Relaxed point defects in MgSe (P63/mmc)

Each is one defect in a periodic cell, named by the atoms that it adds and removes. Nearby atoms may have rearranged, and its site needn't be the most stable one. Unless it was free, the lattice is the bulk crystal's, which may come from another functional.

One Se vacancy (Mg24Se23, charge -2), relaxed in r2SCAN:
47
Lattice="9.0046 0 -5.5995 -4.5023 7.7982 -5.5995 4.5023 7.7982 5.5995" pbc="T T T"
Mg 6.185 9.032 -7.151
Mg 4.501 5.231 -6.998
Se 6.827 6.412 -6.983
Se 2.327 6.642 -6.955
Mg 3.04 9.513 -7.003
Se -2.053 9.039 -4.376
Se 6.791 1.368 -4.274
Se 6.586 9.164 -4.267
Mg 0.117 10.395 -4.283
Mg 8.907 10.377 -4.282
Mg 9.15 2.387 -4.173
Mg 4.533 2.608 -4.167
Se 0.032 5.193 -4.192
Se 4.506 5.201 -4.204
Mg -2.226 6.473 -4.194
Mg 2.275 6.527 -4.237
Mg 6.775 6.502 -4.2
Mg 4.408 10.633 -4.244
Se 9.003 13 -4.192
Se 8.987 5.007 -4.143
Se 2.336 9.104 -4.142
Mg 6.805 14.399 -4.122
Se 4.545 13.2 -4.011
Mg 2.376 1.287 -1.457
Se 0.035 2.505 -1.45
Mg 6.677 9.165 -1.467
Se 4.665 2.598 -1.448
Mg 4.525 5.186 -1.409
Se 11.133 6.4 -1.379
Se 2.228 6.477 -1.363
Se 6.721 6.591 -1.42
Mg 11.227 9.028 -1.399
Mg 2.178 9.115 -1.411
Se -0.149 10.343 -1.426
Se 8.968 10.391 -1.446
Se 4.443 10.472 -1.355
Mg -0.088 12.948 -1.402
Se 2.175 14.259 -1.397
Mg 0.03 5.092 -1.337
Mg 4.549 13.111 -1.342
Mg 8.693 4.737 -1.25
Se 4.507 5.2 1.387
Mg 6.746 6.533 1.391
Se 2.189 9.06 1.395
Se 6.765 9.124 1.383
Mg 4.475 10.38 1.396
Mg 2.185 6.423 1.478

One Se vacancy (Mg24Se23, charge -1, atomic moments summing to 0.3 μB), relaxed in r2SCAN:
47
Lattice="9.0046 0 -5.5995 -4.5023 7.7982 -5.5995 4.5023 7.7982 5.5995" pbc="T T T"
Mg 4.489 5.234 -6.998
Se 6.773 6.483 -6.998
Se 2.293 6.631 -6.994
Mg 6.26 9.132 -7.021
Mg 2.898 9.436 -7.001
Mg 9.046 2.567 -4.394
Se -2.234 9.116 -4.263
Se 6.826 1.327 -4.237
Mg 4.553 2.592 -4.164
Se 8.988 5.12 -4.216
Se 0.012 5.23 -4.207
Se 4.494 5.19 -4.201
Mg -2.262 6.511 -4.187
Mg 2.273 6.542 -4.242
Mg 6.748 6.493 -4.204
Se 2.314 9.145 -4.167
Se 6.676 9.12 -4.189
Mg 0.031 10.395 -4.235
Mg 8.957 10.38 -4.236
Se 9 12.986 -4.206
Mg 6.769 14.322 -4.167
Se 4.525 13.008 -4.131
Mg 4.497 10.453 -4.022
Se 0.024 2.568 -1.485
Mg 2.348 1.3 -1.429
Se 4.654 2.563 -1.408
Mg 8.815 4.772 -1.378
Mg 0.005 5.192 -1.417
Mg 4.527 5.167 -1.406
Se 11.135 6.4 -1.397
Se 2.254 6.5 -1.399
Se 6.753 6.518 -1.407
Mg 11.237 9.028 -1.412
Mg 2.177 9.117 -1.393
Mg 6.748 9.102 -1.389
Se -0.159 10.34 -1.412
Se 9.006 10.397 -1.408
Mg -0.068 12.956 -1.402
Mg 4.546 13.077 -1.373
Se 2.216 14.28 -1.401
Se 4.485 10.43 -1.326
Se 4.493 5.197 1.4
Mg 2.216 6.465 1.428
Mg 6.759 6.484 1.383
Se 2.222 9.08 1.396
Se 6.788 9.092 1.403
Mg 4.506 10.399 1.393
